Relaxed structures: P21/c La2SiO5(100) on Pnma Cd2GeAs4(001)

1 cell of La2SiO5(100) on 1 of Cd2GeAs4(001), with [001] along [100]; the film is strained by +3.1% and −1.1% in the plane and −1.0% along its normal. The learned potential PET-MAD placed the film on the substrate, for up to three pairs of terminations. DFT then relaxed up to 6 Å on each side of the interface, with the rest of the substrate held and the rest of the film rigid, and the same atoms of each slab alone.

The interface (32 As, 16 Cd, 8 Ge, 24 La, 60 O and 12 Si atoms), relaxed in r2SCAN+rVV10:
152
Lattice="7.2303 0 0 0 7.4164 0 0 0 64" pbc="T T F"
As 0.278 3.783 6.993
As 0.272 7.347 6.99
Cd 2.626 0.001 8.126
Cd 2.626 3.703 8.136
Ge 6.765 1.857 8.298
As 6.484 5.564 8.337
As 4.38 1.853 8.871
As 2.921 5.564 10.042
As 0.808 1.851 10.417
Ge 0.538 5.564 10.448
Cd 4.308 0.211 11.071
Cd 4.314 3.505 11.069
As 6.898 0.083 11.645
As 6.901 3.625 11.643
As 3.29 0.098 13.524
As 3.29 3.61 13.524
Cd 0.666 0.19 14.096
Cd 0.666 3.518 14.096
Ge 4.191 5.562 14.7
As 4.443 1.854 14.771
As 6.555 5.562 15.239
As 0.675 1.854 16.265
As 2.787 5.562 16.733
Ge 3.039 1.854 16.804
Cd 6.564 3.898 17.408
Cd 6.564 7.226 17.408
As 3.94 3.806 17.98
As 3.94 7.318 17.98
As 0.325 3.806 19.889
As 0.325 7.318 19.889
Cd 2.949 3.898 20.462
Cd 2.949 7.226 20.462
Ge 6.654 1.854 21.065
As 6.402 5.562 21.136
As 4.29 1.854 21.604
As 2.94 5.562 22.63
As 0.828 1.854 23.098
Ge 0.576 5.562 23.169
Cd 4.281 0.19 23.773
Cd 4.281 3.518 23.773
As 6.905 0.098 24.345
As 6.905 3.61 24.345
As 3.271 0.081 26.213
As 3.275 3.566 26.233
Cd 0.668 0.301 26.804
Cd 0.656 3.587 26.864
Ge 4.222 5.546 27.342
As 4.389 1.813 27.506
As 6.563 5.695 27.949
As 0.673 1.721 29.101
As 2.828 5.468 29.353
Ge 3.051 1.743 29.576
Cd 6.27 3.715 29.619
Cd 6.388 7.292 30.437
As 3.891 3.722 30.73
As 3.756 7.194 30.8
O 6.521 0.283 32.632
O 0.269 5.235 33.129
La 6.481 2.847 33.267
La 2.659 5.254 33.281
O 4.29 2.098 33.623
Si 6.445 6.407 33.63
O 2.343 0.071 33.823
O 1.675 2.731 33.828
O 5.044 5.515 33.754
Si 2.835 1.586 34.115
O 6.64 6.936 35.198
O 6.42 3.196 35.465
O 2.704 5.07 35.544
O 2.935 1.544 35.776
La 5.069 5.124 36.273
La 1.448 3.275 36.48
La 1.72 7.012 36.507
La 5.327 1.367 36.585
O 4.107 6.931 37.426
O 0.383 1.373 37.459
O 3.867 3.386 37.502
O 0.154 5.104 37.487
O 5.25 1.857 39.022
O 1.639 6.574 39.022
Si 4.004 2.934 39.062
Si 0.393 5.497 39.063
O 2.716 2.092 39.626
O 6.337 6.34 39.63
La 0.274 1.244 39.861
La 3.891 7.189 39.859
O 0.635 4.237 40.03
O 4.244 4.193 40.029
O 1.976 0.489 41.621
O 5.585 0.531 41.618
La 2.334 3.479 41.786
La 5.945 4.953 41.788
O 7.117 2.63 42.02
O 3.506 5.803 42.019
Si 5.829 1.789 42.587
O 4.586 2.87 42.63
O 0.973 5.565 42.621
Si 2.218 6.644 42.585
O 6.032 1.399 44.165
O 2.167 3.308 44.188
O 5.782 5.124 44.185
O 2.418 7.031 44.164
La 4.479 3.292 45.086
La 0.865 5.14 45.078
La 1.182 1.433 45.271
La 4.798 6.999 45.273
O 3.494 1.414 46.17
O 6.859 3.326 46.19
O 3.243 5.107 46.191
O 7.11 7.017 46.166
O 1.074 1.857 47.729
O 4.693 6.574 47.729
Si 7.059 2.934 47.768
Si 3.448 5.497 47.77
O 5.77 2.092 48.332
O 2.161 6.34 48.337
La 3.328 1.244 48.568
La 6.946 7.189 48.566
O 0.068 4.193 48.736
O 3.69 4.237 48.736
O 1.409 0.531 50.325
O 5.031 0.489 50.328
La 5.388 3.479 50.493
La 1.769 4.953 50.495
O 2.941 2.63 50.727
O 6.56 5.803 50.725
Si 1.653 1.789 51.293
O 0.41 2.87 51.336
O 4.027 5.565 51.328
Si 5.272 6.644 51.291
O 1.844 1.358 52.855
O 5.215 3.274 52.891
O 1.6 5.152 52.889
O 5.46 7.071 52.854
La 0.303 3.367 53.78
La 3.919 5.066 53.772
La 4.206 1.428 54.015
La 0.591 7.004 54.016
O 6.583 1.492 54.889
O 2.63 3.177 54.866
O 6.243 5.256 54.862
O 2.967 6.933 54.888
O 4.176 1.915 56.509
Si 2.84 2.911 56.512
Si 6.455 5.516 56.508
O 0.562 6.511 56.509
La 6.54 1.685 57.119
O 1.677 1.908 57.085
O 6.635 4.029 57.107
O 3.017 4.394 57.119
O 5.293 6.516 57.088
La 2.925 6.744 57.116

The strained slab of P21/c La2SiO5(100) alone (24 La, 60 O and 12 Si atoms), relaxed in r2SCAN+rVV10:
96
Lattice="7.2303 0 0 0 7.4164 0 0 0 38.4" pbc="T T F"
O 2.66 0.33 7.231
O 6.276 0.696 7.229
O 3.99 2.822 7.271
La 6.36 3.041 7.273
La 2.744 5.402 7.274
O 0.373 5.62 7.269
O 5.108 5.631 7.85
Si 2.832 1.81 7.853
O 1.493 2.812 7.85
Si 6.447 6.633 7.851
O 3.04 1.546 9.497
O 6.326 3.24 9.504
O 2.71 5.203 9.504
O 6.657 6.896 9.496
La 5.077 5.14 10.349
La 1.461 3.303 10.351
La 5.362 1.372 10.604
La 1.746 7.071 10.605
O 0.453 1.456 11.478
O 3.822 3.365 11.515
O 0.207 5.079 11.517
O 4.071 6.986 11.477
O 5.258 1.863 13.046
O 1.647 6.58 13.046
Si 4.012 2.94 13.085
Si 0.401 5.503 13.087
O 2.724 2.098 13.649
O 6.345 6.346 13.654
La 0.282 1.25 13.885
La 3.899 7.194 13.883
O 0.643 4.243 14.053
O 4.252 4.199 14.053
O 1.984 0.495 15.645
O 5.593 0.537 15.642
La 2.342 3.484 15.81
La 5.953 4.959 15.812
O 7.125 2.635 16.044
O 3.514 5.809 16.042
Si 5.837 1.795 16.61
O 0.98 5.571 16.645
Si 2.226 6.65 16.608
O 4.594 2.876 16.653
O 6.04 1.405 18.189
O 2.175 3.314 18.212
O 5.79 5.13 18.209
O 2.426 7.037 18.188
La 4.487 3.297 19.11
La 0.873 5.146 19.102
La 1.19 1.439 19.295
La 4.806 7.005 19.296
O 3.502 1.42 20.193
O 6.867 3.332 20.214
O 3.251 5.113 20.214
O 7.118 7.023 20.189
O 1.082 1.863 21.752
Si 7.067 2.94 21.792
Si 3.455 5.503 21.793
O 4.701 6.58 21.752
O 5.778 2.098 22.356
O 2.169 6.346 22.36
La 3.336 1.25 22.591
La 6.954 7.194 22.59
O 0.076 4.199 22.759
O 3.697 4.243 22.76
O 1.417 0.537 24.348
O 5.039 0.495 24.351
La 5.396 3.484 24.516
La 1.777 4.959 24.519
O 6.568 5.809 24.749
O 2.949 2.635 24.75
Si 1.661 1.795 25.317
Si 5.28 6.65 25.315
O 0.418 2.876 25.36
O 4.035 5.571 25.351
O 1.852 1.364 26.878
O 5.223 3.28 26.914
O 1.608 5.158 26.912
O 5.467 7.077 26.878
La 0.31 3.373 27.804
La 3.927 5.072 27.796
La 4.214 1.434 28.038
La 0.599 7.01 28.039
O 6.59 1.498 28.912
O 2.638 3.182 28.89
O 6.251 5.262 28.886
O 2.975 6.939 28.912
O 4.184 1.921 30.533
Si 2.848 2.917 30.535
Si 6.463 5.522 30.532
O 0.57 6.516 30.533
La 6.548 1.691 31.143
O 1.685 1.914 31.109
O 6.643 4.034 31.13
O 3.025 4.4 31.143
O 5.301 6.522 31.112
La 2.933 6.749 31.14
